Relaxed surfaces of TiVO3 (R3c)

Miller indices refer to the conventional cell with roughly a = 5.0 Å, c = 14.1 Å. A slab's termination, or an adsorbate's site, needn't be the most stable one. Unless it was free, the lattice is the bulk crystal's, which may come from another functional.

A (01-12) slab (18 O, 6 Ti and 6 V atoms, net moment 0.1 μB), relaxed in r2SCAN with the first 10 atoms held:
30
Lattice="5.0253 0 0 0 5.4995 0 0 0 24.4007" pbc="T T F"
O 0.838 2.355 11.047
O 1.675 5.105 11.047
Ti 0 0.469 11.437
Ti 2.513 3.219 11.437
O 3.458 1.688 12.121
O 4.08 4.438 12.121
V 2.513 0.052 12.886
V 0 2.802 12.886
O 0.73 0.922 13.354
O 1.783 3.672 13.354
O 4.181 1.792 7.333
O 3.357 4.526 7.334
Ti 4.858 0.018 7.863
Ti 2.676 2.772 7.863
O 1.552 1.223 8.292
O 0.96 3.963 8.256
V 0.044 2.343 9.132
V 2.48 5.077 9.124
O 4.272 0.475 9.643
O 3.28 3.212 9.644
O 3.341 0.026 14.706
O 4.188 2.774 14.708
Ti 0.004 0.863 15.209
Ti 2.513 3.626 15.198
O 1.54 2.123 15.894
O 0.951 4.828 15.899
V 2.6 0.472 16.492
V 4.889 3.212 16.505
O 4.269 1.403 16.926
O 3.31 4.146 16.931

A (11-20) slab (30 O, 10 Ti and 10 V atoms), relaxed in r2SCAN:
50
Lattice="5.4995 0 0 0.9075 7.3942 0 0 0 26.6407" pbc="T T F"
O 1.231 0.678 7.431
O 5.043 3.318 7.515
O 3.705 5.608 7.64
V 5.176 1.531 8.239
V 5.549 5.112 8.346
Ti 3.492 7.36 8.278
Ti 3.414 3.755 8.456
O 3.233 1.897 8.923
O 5.576 7.023 9.075
O 1.703 4.371 9.261
O 4.455 4.41 9.922
O 2.778 7.016 10
O 0.417 1.901 10.069
Ti 6.363 7.392 10.738
V 2.33 1.466 10.765
V 2.778 5.163 10.836
Ti 0.545 3.682 10.857
O 0.901 5.628 11.54
O 3.962 0.698 11.731
O 2.378 3.307 11.654
O 1.231 0.706 12.36
O 5.112 3.324 12.505
O 3.668 5.628 12.6
Ti 2.759 0.031 13.284
V 5.095 1.462 13.311
V 5.549 5.159 13.33
Ti 3.212 3.728 13.357
O 3.214 1.931 14.041
O 5.566 7.021 14.136
O 1.685 4.403 14.281
O 4.416 4.395 14.91
O 2.832 7.004 14.987
O 0.447 1.93 15.101
V 2.324 1.465 15.805
Ti 0.998 7.379 15.784
Ti 5.909 3.694 15.903
V 2.783 5.163 15.877
O 2.325 3.319 16.641
O 0.871 5.598 16.573
O 4.001 0.713 16.719
O 1.249 0.674 17.381
O 5.123 3.326 17.566
O 3.686 5.593 17.718
Ti 2.96 0.057 18.185
V 5.095 1.415 18.295
Ti 3.038 3.663 18.363
V 5.63 5.228 18.402
O 3.251 1.91 19.001
O 5.496 7.015 19.126
O 1.685 4.374 19.21

A (0001) slab (18 O, 6 Ti and 6 V atoms, net moment 1.6 μB), relaxed in r2SCAN with the first 12 atoms held:
30
Lattice="5.0253 0 0 -2.5126 4.352 0 0 0 28.3061" pbc="T T F"
Ti 0 0 11.612
V 0 2.901 12.022
O 3.458 0.063 13.008
O 0.838 1.326 13.008
O 3.242 2.963 13.008
Ti 2.513 1.451 13.948
V 0 0 14.358
O 1.783 0.062 15.344
O 4.08 1.513 15.344
O 1.675 2.777 15.344
Ti 0 2.901 16.284
V 2.513 1.451 16.694
V 0 0 7.793
O 3.238 0.022 8.377
O 0.913 1.537 8.377
O 3.387 2.793 8.377
Ti 0 2.901 9.27
V 2.513 1.451 9.608
O -0.767 1.506 10.676
O 1.592 2.935 10.676
O -0.825 4.263 10.676
O 0.736 1.494 17.676
O -1.587 2.968 17.676
O 0.851 4.242 17.676
Ti 0 0 18.723
V 0 2.901 18.963
O -0.775 1.378 19.99
O 1.707 2.992 19.99
O -0.932 4.334 19.99
Ti 2.513 1.451 20.52

A (10-14) slab (24 O, 8 Ti and 8 V atoms), relaxed in r2SCAN with the first 16 atoms held:
40
Lattice="5.0253 0 0 0 7.4497 0 0 0 25.617" pbc="T T F"
O 4.296 1.969 10.989
O 0.73 5.693 10.989
Ti 0 0.011 11.206
Ti 0 3.736 11.206
V 2.513 1.398 11.797
V 2.513 5.123 11.797
O 1.675 3.244 12.016
O 3.351 6.968 12.016
O 0.945 0.503 12.809
O 4.08 4.228 12.809
O 3.242 1.634 13.719
O 1.783 5.359 13.719
Ti 2.513 3.401 13.935
Ti 2.513 7.126 13.935
V 0 1.063 14.526
V 0 4.788 14.526
O 1.085 1.072 7.471
O 1.965 5.876 8.148
O 3.304 2.387 8.246
Ti 2.36 0.377 8.438
Ti 2.537 4.012 8.652
V 0.013 1.71 9.022
V 0.197 5.575 9.062
O 0.84 3.595 9.24
O 4.242 7.313 9.207
O 1.578 0.829 10.073
O 3.534 4.601 10.072
O 0.841 2.909 14.68
O 4.205 6.629 14.704
O 1.572 0.184 15.535
O 3.461 3.889 15.532
O 4.348 1.248 16.495
O 0.766 5.018 16.453
Ti 4.888 6.694 16.537
Ti 0.03 3.111 16.829
V 2.503 0.903 17.136
V 2.602 4.483 17.266
O 1.706 2.592 17.468
O 3.349 6.426 17.451
O 4.131 3.635 18.188

A (11-23) slab (30 O, 10 Ti and 10 V atoms, net moment 2 μB), relaxed in r2SCAN with the first 16 atoms held:
50
Lattice="5.4995 0 0 2.296 8.3957 0 0 0 25.5705" pbc="T T F"
O 3.218 5.265 10.768
O 2.355 2.299 10.862
Ti 5.969 2.88 11.582
V 2.348 8.382 11.776
O 3.672 0.435 12.517
O 4.438 3.427 12.611
Ti 3.219 5.135 12.688
O 5.105 6.06 12.707
V 2.802 2.242 12.882
O 1.688 3.986 12.886
O 0.922 1.381 12.981
O 2.355 6.811 13.075
Ti 5.969 7.391 13.795
V 5.551 4.498 13.989
O 3.672 4.947 14.73
O 4.438 7.939 14.824
V 4.569 7.982 7.726
O 1.048 2.862 8.149
O 2.724 8.27 8.131
O 1.836 5.435 8.299
V 5.149 1.663 8.501
O 4.088 3.367 8.48
Ti 5.546 4.499 8.506
O 3.374 0.776 8.605
O 4.6 6.231 8.584
Ti 2.676 6.71 9.316
V 2.387 3.82 9.476
O 6.003 4.366 10.347
O 6.731 7.306 10.416
Ti 3.213 0.631 10.522
O 5.109 1.554 10.477
V 5.068 6.17 10.672
O 3.978 7.891 10.67
Ti 0.938 1.285 14.9
O 2.795 2.216 14.929
O 4.903 0.103 15.083
V 2.808 6.744 15.091
O 6.431 5.875 15.157
O 5.571 2.938 15.257
V 3.305 0.672 16.175
Ti 3.567 3.548 16.229
O 1.394 1.071 16.982
Ti 6.41 5.677 16.984
V 5.938 2.855 17.195
O 2.035 4.074 17.167
O 2.636 6.636 17.169
O 4.118 2.062 17.293
O 4.926 4.595 17.315
O 5.574 7.368 17.509
Ti 3.819 7.81 17.821
